Relaxed structures from a DFT study of the gas-phase protolysis GeH4 + HI → GeH3I + H2

They can include metastable forms and fragments. Learned potentials proposed many of the starting structures.

A free molecule (1 Ge, 3 H and 1 I atoms, singlet), relaxed in ωB97X-D3(BJ):
5
pbc="F F F"
Ge -0.102 0.165 -0.103
H -1.603 -0.134 -0.081
H 0.43 0.225 -1.537
H 0.218 1.452 0.662
I 1.058 -1.707 1.06
